Relaxed structures: amorphous SiO2/HfO2 with an oxide layer of 50% Ac and 50% Nb

Each slab has the added oxide between SiO2 below and HfO2 above. Learned potentials melted, quenched and relaxed it. DFT then relaxed only its middle, for up to 12 steps.

A slab (Ac4Hf24Nb4O112Si24), relaxed in r2SCAN:
168
Lattice="10.5 0 0 0 10.5 0 0 0 30" pbc="T T F"
O 4.05 3.231 5.333
O 6.595 4.036 5.406
O 1.349 4.02 5.586
O 7.47 6.649 5.596
O 6.12 1.372 5.743
O 3.249 5.728 5.816
O 5.039 7.69 5.751
Si 5.555 2.891 5.918
O 9.084 4.483 6.005
O 6.96 9.418 5.953
Si 2.902 4.169 6.066
Si 7.578 5.099 6.17
Si 6.583 7.89 6.233
O 8.576 0.774 6.425
Si 0.034 3.964 6.57
Si 3.808 7.034 6.58
Si 7.029 0.372 6.679
O 2.605 8.134 6.69
O 0.534 10.145 6.922
O 0.008 2.388 6.958
Si 9.966 0.881 7.235
O 5.448 2.96 7.524
Si 1.488 8.949 7.576
O 2.979 3.756 7.657
O 6.995 5.216 7.706
O 0.316 5.029 7.762
O 6.71 7.757 7.857
O 4.504 6.445 7.954
O 0.514 7.755 8.132
O 6.599 0.377 8.303
Si 6.077 6.374 8.424
Si 4.164 3.02 8.481
O 2.411 9.719 8.661
O 9.461 0.794 8.764
Si 0.559 6.25 8.773
O 3.743 1.508 8.89
O 9.54 6.384 9.487
Si 2.671 0.523 9.557
O 8.264 8.89 9.716
Si 7.058 10.05 9.699
O 1.286 1.335 9.778
O 4.697 3.763 9.801
O 1.653 6.175 9.935
O 5.894 6.174 9.989
Si 10.21 1.337 10.147
Si 9.124 7.653 10.398
O 5.673 9.527 10.395
O 9.84 2.847 10.715
O 7.574 0.64 10.786
Si 5.111 4.966 10.845
O 3.299 0.053 10.932
O 0.129 8.15 11.018
Si 1.394 7.041 11.356
Si 4.737 10.25 11.547
O 3.745 5.232 11.598
O 9.96 0.714 11.687
O 8.29 7.199 11.708
O 2.769 7.812 11.7
O 6.319 4.735 11.897
O 5.462 1.11 12.116
Si 7.074 0.982 12.328
Si 9.533 2.302 12.291
Ac 1.99 3.908 12.331
O 0.876 6.061 12.476
O 2.037 1.354 12.742
O 7.964 2.292 12.676
O 4.542 9.302 12.815
Nb 6.98 6.305 12.905
Si 3.847 7.838 12.954
O 5.141 6.871 13.06
O 10.497 2.924 13.363
Ac 9.618 9.108 13.472
O 7.367 10.383 13.489
O 7.701 5.151 14.043
O 7.556 7.764 14.208
O 2.919 7.703 14.258
Nb 1.743 1.362 14.474
O 2.667 3.029 14.684
O 10.464 0.621 14.781
O 2.652 10.262 14.962
O 0.687 8.544 15.28
Si 2.284 8.707 15.359
Hf 6.762 9.483 15.438
O 4.902 8.868 15.656
O 8.8 9.442 15.868
O 4.761 6.131 16.022
Ac 8.488 6.123 16.083
Ac 4.133 3.878 16.479
O 6.567 0.608 16.629
Nb 10.242 10.416 16.697
O 6.858 7.924 16.922
O 2.728 8.239 16.863
O 1.414 1.054 16.976
O 6.836 4.449 17.039
O 2.03 4.579 17.123
Nb 4.777 7.58 17.066
O 9.801 4.627 17.433
O 9.229 1.086 17.624
Si 0.772 4.599 18.082
O 0.251 9.275 18.21
Hf 7.239 0.928 18.427
O 3.624 2.577 18.537
O 5.344 9.15 18.528
O 3.508 6.765 18.566
O 5.883 6.359 18.697
Hf 2.025 1.353 18.85
Hf 7.366 4.685 18.845
O 8.45 6.495 18.785
Hf 1.952 8.055 18.931
O 8.116 9.71 18.927
O 7.961 2.753 19.039
O 0.842 6.011 19.031
O 2.79 9.934 19.012
O 0.775 3.263 19.123
Hf 7.018 8.027 19.172
O 5.7 1.062 19.831
O 0.457 0.947 20.1
O 5.854 4.332 20.133
Hf 9.617 2.607 20.235
Hf 4.459 9.797 20.226
Hf 9.763 9.789 20.195
Hf 4.538 2.803 20.326
Hf 4.524 6.255 20.261
Hf 9.818 6.475 20.308
O 0.516 8.147 20.44
O 8.917 4.577 20.631
O 3.184 8.003 20.702
O 5.733 8.02 20.715
O 8.541 0.959 20.78
O 3.258 1.154 20.77
O 3.377 4.547 20.761
O 8.502 8.04 20.767
O 4.451 2.788 22.401
O 9.7 2.789 22.395
O 4.448 6.286 22.394
O 9.698 6.287 22.389
O 4.453 9.791 22.4
O 9.702 9.792 22.393
O 1.921 2.789 22.594
O 7.17 2.786 22.593
O 1.917 6.289 22.583
O 7.168 6.288 22.583
O 1.923 9.791 22.594
O 7.17 9.787 22.59
Hf 3.037 1.04 22.884
Hf 8.286 1.038 22.878
Hf 3.034 4.54 22.878
Hf 8.284 4.538 22.872
Hf 3.034 8.038 22.876
Hf 8.284 8.037 22.87
Hf 0.446 2.788 23.983
Hf 5.698 2.787 23.986
Hf 0.446 6.288 23.975
Hf 5.698 6.286 23.978
Hf 0.448 9.787 23.981
Hf 5.699 9.785 23.985
O 9.65 8.039 24.346
O 1.591 1.039 24.408
O 4.4 1.041 24.364
O 6.843 1.035 24.404
O 9.649 1.04 24.355
O 1.59 4.541 24.402
O 4.399 4.541 24.355
O 6.842 4.539 24.4
O 9.647 4.543 24.351
O 1.592 8.035 24.4
O 4.401 8.036 24.35
O 6.844 8.034 24.4

A slab (Ac4Hf24Nb4O112Si24), relaxed in r2SCAN:
168
Lattice="10.5 0 0 0 10.5 0 0 0 30" pbc="T T F"
O 5.556 5.339 5.384
O 2.915 6.08 5.411
O 3.831 10.454 5.423
O 4.749 7.971 5.505
O 6.627 9.704 5.527
O 1.243 9.675 5.658
O 7.293 3.114 5.936
Si 4.431 6.442 5.889
O 9.223 9.119 5.926
O 1.045 4.351 6.045
O 0.517 7.113 6.043
Si 5.069 9.499 5.963
Si 2.395 0.167 6.221
O 1.891 1.73 6.276
O 9.864 2.401 6.348
Si 1.555 5.878 6.3
Si 6.113 4.17 6.382
Si 0.204 8.68 6.435
Si 7.862 9.688 6.604
Si 0.844 2.901 6.781
Si 8.362 2.306 6.913
O 4.822 3.277 6.855
O 8.015 0.734 7.093
O 4.457 6.346 7.503
O 5.171 9.845 7.562
O 6.718 4.893 7.721
O 2.683 10.059 7.708
O 7.599 8.615 7.819
O 1.917 5.953 7.881
O 0.293 8.938 8.042
Si 4.509 2.993 8.434
O 8.348 3.036 8.384
O 0.941 3.118 8.394
Si 4.021 10.445 8.544
O 3.85 1.557 8.633
Si 3.371 5.82 8.566
Si 7.117 3.914 8.965
O 3.652 4.265 8.984
O 5.879 2.935 9.289
Si 7.89 8.607 9.424
Si 0.254 9.124 9.642
O 8.204 7.078 9.845
O 3.189 6.654 9.938
O 9.183 9.439 9.908
Si 0.807 3.489 9.981
O 4.199 9.948 10.066
O 7.591 4.599 10.292
O 1.143 5.036 10.295
O 0.802 7.767 10.344
O 6.666 9.199 10.29
O 1.039 10.376 10.293
O 9.819 3.28 10.621
O 1.729 2.407 10.78
Si 1.751 6.479 10.763
Si 7.679 6.037 10.95
Si 5.4 9.69 11.131
O 6.134 6.399 11.278
Si 1.23 1.01 11.479
O 7.718 2.063 11.764
Si 9.25 2.542 11.941
O 5.741 0.417 12.119
O 4.825 8.457 12.071
O 10.265 1.307 12.192
O 8.628 5.92 12.231
O 2.018 6.566 12.326
O 2.228 0.472 12.58
Si 5.566 7.098 12.604
Si 6.561 1.636 12.837
O 5.464 2.899 13.04
Ac 2.424 8.716 13.207
O 9.241 3.531 13.259
O 4.576 5.994 13.364
Si 9.008 5.163 13.609
O 6.823 7.344 13.598
Nb 4.582 4.201 14.083
O 7.197 1.437 14.288
O 10.335 5.681 14.25
O 0.213 8.903 14.359
O 7.801 5.063 14.718
O 3.007 3.618 14.806
O 4.854 8.433 14.754
Nb 6.431 6.727 15.391
O 5.479 4.624 15.584
O 2.379 10.045 15.639
O 2.346 7.727 15.804
Ac 8.219 2.783 15.885
Ac 1.367 5.493 15.92
Nb 0.632 8.975 16.076
O 7.662 7.378 16.325
Nb 3.956 8.853 16.286
Ac 2.107 1.768 16.358
O 0.036 3.454 16.626
O 4.651 0.082 16.708
O 10.474 0.203 16.678
O 10.418 7.339 16.749
O 5.008 7.128 16.776
O 8.943 1.963 18.35
O 3.641 2.14 18.334
O 3.707 8.759 18.333
O 6.207 1.991 18.464
O 3.737 5.335 18.496
O 1.046 5.404 18.483
O 9.041 5.38 18.473
O 1.059 9.017 18.452
O 1.033 1.881 18.585
O 6.255 5.329 18.573
O 6.178 8.959 18.641
O 9.043 8.953 18.574
Hf 5.026 0.207 18.719
Hf 10.166 0.18 18.818
Hf 10.217 3.679 18.771
Hf 10.128 7.166 18.792
Hf 4.937 3.703 18.949
Hf 4.989 7.077 18.856
Hf 7.594 1.935 20.023
Hf 2.359 5.423 20.046
Hf 7.648 5.4 20.044
Hf 2.343 8.906 20.009
O 3.491 0.174 20.058
Hf 2.383 1.937 20.084
Hf 7.609 8.944 20.05
O 8.726 0.244 20.276
O 8.755 3.637 20.265
O 3.481 7.168 20.264
O 8.702 7.155 20.268
O 3.522 3.662 20.401
O 0.95 7.196 20.43
O 0.971 0.148 20.493
O 6.213 0.256 20.478
O 6.216 3.642 20.526
O 0.979 3.677 20.453
O 6.225 7.133 20.5
O 2.109 1.924 22.167
O 7.359 1.924 22.165
O 2.111 5.425 22.169
O 7.36 5.426 22.167
O 2.113 8.919 22.172
O 7.361 8.922 22.168
O 4.833 1.932 22.361
O 10.082 1.923 22.359
O 4.831 5.435 22.363
O 10.083 5.427 22.363
O 4.833 8.93 22.362
O 10.085 8.924 22.362
Hf 0.698 0.175 22.65
Hf 5.948 0.18 22.648
Hf 0.698 3.675 22.649
Hf 5.948 3.683 22.649
Hf 0.702 7.176 22.654
Hf 5.95 7.181 22.651
Hf 8.61 1.923 23.749
Hf 3.362 1.931 23.751
Hf 3.362 5.431 23.755
Hf 8.613 5.425 23.752
Hf 3.365 8.928 23.756
Hf 8.614 8.924 23.752
O 2.067 0.18 24.124
O 7.315 0.178 24.123
O 2.066 3.681 24.125
O 7.316 3.679 24.123
O 2.071 7.175 24.13
O 7.321 7.176 24.125
O 4.508 0.182 24.173
O 9.758 0.174 24.174
O 4.509 3.682 24.175
O 9.758 3.673 24.173
O 4.514 7.183 24.182
O 9.763 7.176 24.18

A slab (Ac4Hf24Nb4O112Si24), relaxed in r2SCAN:
168
Lattice="10.5 0 0 0 10.5 0 0 0 30" pbc="T T F"
O 7.792 6.409 5.372
O 9.318 0.576 5.485
O 6.5 4.325 5.525
O 5.131 6.697 5.48
O 0.735 9.336 5.509
O 4.4 3.028 5.562
O 9.634 3.344 5.655
O 1.735 3.892 5.747
O 7.236 1.981 5.81
O 2.828 7.731 5.769
Si 6.416 5.857 5.946
O 10.344 5.91 5.863
Si 8.843 1.992 6.145
Si 5.953 2.95 6.127
O 9.013 8.357 6.125
Si 9.833 9.723 6.221
Si 0.259 4.372 6.266
Si 9.035 6.769 6.327
Si 2.049 9.017 6.367
Si 3.193 3.701 6.475
O 2.794 10.474 6.474
Si 3.943 6.858 6.582
O 3.531 5.275 6.956
O 3.059 2.506 7.597
O 6.294 5.914 7.576
O 9.304 1.963 7.714
O 5.747 2.725 7.715
Si 2.815 0.906 7.827
O 4.352 7.884 7.819
O 1.593 8.544 7.849
O 9.842 10.011 7.822
O 0.318 4.396 7.893
O 8.743 6.346 7.9
Si 10.226 0.905 8.548
O 1.346 0.961 8.518
O 3.918 0.04 8.712
Si 7.461 5.685 8.678
O 7.516 4.09 8.995
O 1.786 6.326 9.04
Si 4.301 8.979 9.009
Si 6.127 3.218 9.197
Si 1.056 4.903 9.284
Si 1.73 7.905 9.303
O 5.791 8.927 9.618
O 4.914 4.178 9.697
O 2.223 3.913 9.866
O 6.993 6.512 10.002
O 3.107 8.436 9.962
O 8.442 8.596 9.982
O 9.701 0.987 10.052
O 6.2 1.978 10.253
O 0.547 8.375 10.274
Si 6.959 8.097 10.355
O 0.012 5.204 10.491
Si 3.636 3.969 10.683
Si 9.651 8.45 11.049
O 3.934 2.545 11.463
Si 9.872 0.836 11.65
Si 5.326 1.688 11.617
O 3.622 5.24 11.692
O 5.027 0.092 11.889
O 6.737 8.469 11.943
Si 10.458 5.784 12.024
O 9.477 7.123 11.987
O 9.52 9.742 12.014
O 0.829 1.151 12.153
O 4.212 8.029 12.22
O 8.673 1.644 12.383
O 1.384 6.402 12.604
Si 5.359 9.132 12.57
O 6.146 2.24 12.898
O 9.874 4.62 12.93
Nb 3.26 6.595 13.009
Si 7.635 1.992 13.577
Ac 1.596 0.413 14.216
O 5.595 9.138 14.152
O 4.161 5.702 14.302
O 7.99 3.314 14.414
O 2.986 8.119 14.546
O 0.155 9.119 14.527
O 7.452 0.784 14.643
Ac 8.279 8.93 14.553
Nb 9.929 3.91 14.775
O 0.358 2.375 14.856
O 3.947 0.416 15.236
O 0.594 5.225 15.217
O 8.375 6.589 15.748
Nb 4.205 9.079 15.75
Ac 0.831 7.427 16.111
Ac 5.711 1.867 16.285
Hf 4.604 5.63 16.32
O 5.208 7.548 16.295
O 3.915 3.656 16.4
O 9.176 4.031 16.684
O 9.165 9.108 16.803
O 2.69 5.924 16.942
O 6.403 4.717 16.978
O 2.634 9.13 16.982
Nb 8.276 5.497 17.215
O 5.454 10.017 17.256
Hf 2.732 4.188 18.015
O 9.717 6.538 18.193
O 1.041 3.22 18.383
O 6.947 2.259 18.543
O 4.517 5.386 18.555
O 7.29 7.583 18.649
Hf 9.102 8.594 18.603
O 4.158 2.822 18.822
O 0.619 8.41 18.941
O 4.198 8.065 19.002
Hf 2.475 9.072 18.991
Hf 5.953 9.158 18.991
Hf 5.944 4.004 19.143
O 7.728 4.981 19.184
O 7.91 10.071 19.391
O 2.672 0.347 19.591
O 2.247 5.478 19.772
O 5.515 0.215 20.172
Hf 7.413 1.343 20.245
Hf 0.429 3.193 20.217
Hf 4.038 6.482 20.297
Hf 0.54 6.636 20.277
Hf 3.955 1.592 20.386
O 10.131 4.937 20.447
Hf 7.413 6.5 20.45
O 9.188 2.293 20.698
O 5.707 5.32 20.73
O 9.206 7.639 20.755
O 2.329 7.826 20.805
O 5.876 7.862 20.831
O 2.3 2.748 20.913
O 5.845 2.67 20.853
O 0.528 1.365 22.499
O 4.025 1.366 22.499
O 7.526 1.367 22.5
O 0.528 6.617 22.491
O 4.028 6.618 22.491
O 7.529 6.618 22.492
O 0.528 3.892 22.689
O 4.024 3.892 22.686
O 7.526 3.894 22.688
O 0.527 9.144 22.688
O 4.032 9.145 22.688
O 7.531 9.146 22.685
Hf 2.276 2.775 22.981
Hf 5.775 2.778 22.978
Hf 9.276 2.777 22.98
Hf 2.28 8.029 22.971
Hf 5.781 8.029 22.972
Hf 9.278 8.029 22.974
Hf 0.528 0.112 24.082
Hf 4.03 0.113 24.081
Hf 7.529 0.113 24.082
Hf 0.529 5.365 24.076
Hf 4.027 5.365 24.074
Hf 7.528 5.365 24.076
O 2.276 6.658 24.444
O 5.778 6.66 24.446
O 9.28 6.659 24.448
O 2.275 1.405 24.457
O 5.773 1.41 24.454
O 9.28 1.408 24.454
O 2.278 4.215 24.506
O 5.775 4.22 24.5
O 9.276 4.218 24.503
O 2.28 9.463 24.501
O 5.783 9.466 24.503
O 9.276 9.464 24.506

A slab (Ac4Hf24Nb4O112Si24), relaxed in r2SCAN:
168
Lattice="10.5 0 0 0 10.5 0 0 0 30" pbc="T T F"
O 3.676 7.601 5.368
O 3.082 10.198 5.502
O 5.307 5.463 5.583
O 2.122 2.226 5.665
O 2.661 4.949 5.659
O 0.123 4.007 5.86
O 5.762 9.239 5.875
Si 3.829 6.07 5.965
Si 4.127 9.036 6.047
O 0.396 0.261 6.093
O 7.866 4.524 6.117
O 7.292 7.121 6.108
Si 1.979 0.696 6.241
O 8.884 2.026 6.218
Si 1.704 3.715 6.221
O 8.358 9.813 6.172
Si 9.169 3.607 6.542
Si 6.698 5.622 6.464
Si 7.172 8.71 6.541
Si 9.377 0.523 6.67
O 3.804 6.419 7.548
O 4.008 9.13 7.664
O 2.336 0.606 7.835
O 1.901 3.538 7.824
O 6.119 5.39 8.016
O 9.402 3.874 8.127
O 7.287 8.563 8.175
O 9.405 0.626 8.297
O 8.967 6.445 8.411
Si 4.685 5.792 8.739
Si 3.455 10.267 8.659
Si 9.754 5.168 9.032
O 0.86 5.498 9.084
Si 8.414 7.812 9.085
O 4.608 0.813 9.182
Si 2.043 4.353 9.216
O 3.635 4.702 9.346
O 9.614 8.802 9.534
Si 9.684 10.427 9.708
O 2.713 9.433 9.799
O 5.002 6.872 9.871
O 0.575 0.382 10.419
O 7.543 7.251 10.36
O 8.379 0.403 10.521
O 1.688 3.589 10.629
O 9.29 5.013 10.594
Si 4.651 1.211 10.808
Si 6.131 6.759 11.041
Si 1.963 10.215 10.991
O 4.879 2.776 11.098
O 3.199 0.744 11.47
O 5.996 5.154 11.526
O 5.892 0.39 11.582
Si 7.536 0.401 11.863
Si 4.883 4.097 12.085
Si 1.871 4.233 12.137
Si 9.594 5.396 12.145
O 1.566 9.142 12.069
O 3.398 4.786 12.169
O 0.735 5.419 12.331
O 5.824 7.69 12.268
O 7.88 1.761 12.646
O 9.024 6.863 12.61
O 7.931 9.562 12.704
O 8.945 4.207 13.056
O 1.673 3.237 13.4
Si 8.67 8.246 13.443
O 5.162 3.565 13.601
Si 8.595 2.768 13.712
Hf 1.563 8.327 13.837
O 3.317 7.425 13.874
Ac 5.078 9.1 13.872
O 10.022 8.757 14.132
O 9.903 2.02 14.329
O 7.545 8 14.588
O 2.472 9.809 14.672
O 7.582 2.787 14.975
Nb 1.235 2.463 15.146
O 1.159 6.795 15.296
Hf 5.645 3.083 15.44
O 5.583 0.825 15.558
O 2.928 1.82 15.577
O 8.957 6.072 15.784
O 5.429 7.659 15.84
O 6.271 5.013 15.923
Ac 3.475 6.331 16.035
Nb 7.058 6.72 16.055
O 0.691 0.897 16.238
Ac 8.804 0.614 16.356
O 0.831 3.712 16.419
Nb 10.387 6.878 16.631
Hf 2.497 10.484 16.557
O 4.073 3.883 16.738
O 2.997 8.548 17.072
O 10.369 8.675 17.093
Si 5.64 0.7 17.202
O 6.202 2.249 17.454
O 8.914 2.655 17.678
O 7.529 7.359 17.686
O 6.733 10.131 17.689
O 4.193 0.309 17.818
O 0.636 5.914 18.045
Hf 10.487 3.779 18.391
O 1.818 10.335 18.533
Nb 3.989 4.145 18.592
O 5.796 4.968 18.74
O 3.498 6.185 18.664
O 9.104 10.319 18.745
Hf 7.301 3.469 18.812
O 8.82 4.864 18.808
O 2.069 3.973 19.077
Hf 3.548 8.866 19.064
Hf 0.286 9.14 19.171
Hf 7.411 8.835 19.276
O 5.361 8.08 19.365
O 4.456 2.677 19.501
O 9.373 7.778 19.553
O 0.021 2.329 19.796
O 1.845 7.881 19.822
O 7.537 2.264 20.221
Hf 2.02 5.903 20.171
Ac 2.393 1.533 20.273
Hf 9.017 1.012 20.429
Hf 8.858 6.073 20.447
Hf 5.605 6.232 20.368
O 0.223 5.138 20.747
O 7.255 7.332 20.677
O 3.609 9.948 20.72
O 7.191 4.862 20.817
O 3.81 5.107 20.848
O 7.514 10.059 20.81
O 0.219 10.212 20.85
O 2.016 0.84 22.493
O 5.516 0.843 22.487
O 9.007 0.842 22.489
O 2.018 6.091 22.497
O 5.521 6.094 22.499
O 9.01 6.092 22.501
O 2.021 3.563 22.686
O 5.518 3.566 22.691
O 9.016 3.566 22.689
O 2.02 8.812 22.689
O 5.522 8.812 22.692
O 9.018 8.812 22.689
Hf 0.269 4.679 22.978
Hf 3.769 4.679 22.98
Hf 7.267 4.682 22.983
Hf 0.268 9.927 22.974
Hf 3.771 9.926 22.973
Hf 7.269 9.928 22.973
Hf 2.019 2.09 24.076
Hf 5.517 2.088 24.076
Hf 9.015 2.091 24.075
Hf 2.02 7.342 24.081
Hf 5.521 7.341 24.085
Hf 9.018 7.343 24.085
O 0.261 0.795 24.446
O 3.771 0.792 24.446
O 7.264 0.795 24.447
O 0.27 3.235 24.498
O 3.766 3.235 24.505
O 7.267 3.237 24.505
O 0.27 6.045 24.453
O 3.769 6.045 24.455
O 7.266 6.045 24.463
O 0.269 8.488 24.503
O 3.77 8.487 24.503
O 7.272 8.49 24.507

A slab (Ac4Hf24Nb4O112Si24), relaxed in r2SCAN:
168
Lattice="10.5 0 0 0 10.5 0 0 0 30" pbc="T T F"
O 2.317 4.683 5.245
O 4.77 3.497 5.438
O 10.159 4.002 5.407
O 4.715 6.122 5.515
O 7.372 3.883 5.797
Si 3.841 4.795 5.837
O 1.594 2.268 6.018
Si 1.159 3.825 6.033
O 6.919 7.622 6.049
O 6.469 1.469 6.27
Si 6.066 3.047 6.321
O 2.811 0.039 6.391
Si 8.874 3.632 6.359
O 8.157 9.908 6.391
Si 5.41 7.195 6.525
O 4.389 8.449 6.593
O 8.982 2.022 6.652
O 9.612 7.793 6.805
Si 7.846 0.887 6.948
Si 8.081 8.376 6.933
Si 2.26 1.358 7.167
Si 3.17 9.232 7.284
O 3.602 4.779 7.436
O 1.856 8.238 7.451
O 1.033 4.197 7.62
O 8.996 4.578 7.681
O 5.712 3.369 7.893
Si 0.318 7.854 7.926
O 3.384 2.216 7.979
O 5.585 6.609 8.04
O 1.217 0.791 8.27
Si 4.162 3.597 8.378
O 7.768 0.681 8.533
Si 10.361 4.846 8.534
O 7.567 8.204 8.492
O 0.245 6.421 8.7
O 3.718 9.927 8.66
O 10.392 9.069 8.902
Si 6.417 7.361 9.222
Si 0.466 10.466 9.454
O 4.003 4.057 9.917
Si 8.205 1.095 10.021
O 10.25 4.197 9.98
O 5.556 8.475 9.953
O 9.807 0.867 10.078
Si 4.319 9.457 10.089
O 6.949 6.346 10.33
O 8.089 2.677 10.354
O 1.301 10.133 10.824
O 4.733 0.274 10.902
O 3.264 8.546 10.894
O 7.372 0.189 11.029
Si 9.209 3.595 11.083
Si 4.15 4.498 11.479
O 8.384 4.823 11.793
Si 6.99 5.697 11.817
Si 2.01 8.987 11.783
Si 6.029 0.332 11.942
O 5.718 4.663 11.894
O 3.366 5.864 11.88
O 1.35 7.561 12.244
O 10.102 3.026 12.261
O 3.623 3.312 12.439
O 5.957 1.847 12.494
Ac 1.594 1.794 12.87
Si 2.394 6.512 13.045
O 7.113 6.585 13.119
O 5.905 9.726 13.07
O 2.319 9.857 13.096
O 8.773 0.419 13.64
O 1.625 5.353 13.837
Nb 5.093 2.782 13.931
Ac 9.653 5.149 14.096
O 3.147 7.453 14.153
O 3.62 2.068 14.664
Ac 5.835 8.086 14.72
O 0.661 3.026 14.824
O 6.677 2.216 14.965
O 5.169 4.376 14.977
O 1.225 0.519 15.111
Hf 2.337 9.224 15.123
Nb 7.984 0.732 15.156
O 9.605 7.139 15.461
O 8.214 4.216 15.701
Si 0.475 1.755 15.847
O 4.019 9.41 15.822
O 7.265 9.682 15.827
Ac 2.656 4.187 16.107
O 9.439 1.422 16.223
Nb 6.646 3.951 16.572
Si 0.049 7.27 16.717
O 1.036 8.609 16.67
O 0.928 5.869 16.885
O 1.313 2.303 17.112
O 5.486 2.549 17.128
O 5.997 5.663 17.157
O 9.963 7.421 18.286
O 7.531 3.647 18.398
O 2.414 4.272 18.628
O 10.079 0.418 18.738
O 4.747 7.532 18.727
O 2.062 0.339 18.779
O 4.794 0.372 18.759
O 7.28 0.413 18.808
O 10.263 3.881 18.826
O 7.211 7.519 18.803
O 1.95 7.457 18.905
Hf 0.815 9.223 18.948
Hf 5.954 2.098 19.034
Hf 0.838 5.633 19.028
Hf 0.738 2.067 19.07
O 5.162 4.146 19.137
Nb 5.862 5.967 19.112
Hf 5.972 9.269 19.166
Hf 8.67 3.876 20.158
Hf 8.636 7.438 20.223
Hf 8.666 0.42 20.252
Hf 3.398 0.453 20.265
Hf 3.49 4.031 20.321
Hf 3.326 7.545 20.323
O 9.735 5.76 20.367
O 9.797 9.073 20.356
O 4.483 2.196 20.466
O 9.739 2.156 20.53
O 7.199 5.652 20.57
O 4.524 5.897 20.593
O 4.546 9.215 20.613
O 2.004 2.271 20.654
O 7.252 2.27 20.697
O 1.972 9.236 20.728
O 1.997 5.668 20.758
O 7.257 9.213 20.751
O 3.13 0.468 22.381
O 8.381 0.461 22.389
O 3.128 3.969 22.385
O 8.379 3.966 22.389
O 3.124 7.477 22.383
O 8.376 7.466 22.387
O 0.604 0.469 22.576
O 5.856 0.467 22.582
O 0.603 3.97 22.577
O 5.855 3.968 22.582
O 0.599 7.47 22.577
O 5.851 7.468 22.579
Hf 1.721 2.219 22.866
Hf 6.971 2.217 22.875
Hf 1.717 5.721 22.868
Hf 6.968 5.72 22.873
Hf 1.72 9.219 22.865
Hf 6.969 9.217 22.872
Hf 4.383 0.466 23.967
Hf 9.638 0.465 23.968
Hf 4.383 3.967 23.969
Hf 9.635 3.966 23.97
Hf 4.38 7.469 23.968
Hf 9.633 7.468 23.969
O 3.092 2.22 24.338
O 8.344 2.219 24.344
O 3.088 5.723 24.339
O 8.342 5.72 24.343
O 3.091 9.224 24.339
O 8.342 9.217 24.345
O 0.284 2.216 24.39
O 5.532 2.217 24.395
O 0.282 5.718 24.392
O 5.529 5.718 24.395
O 0.284 9.218 24.392
O 5.531 9.216 24.395
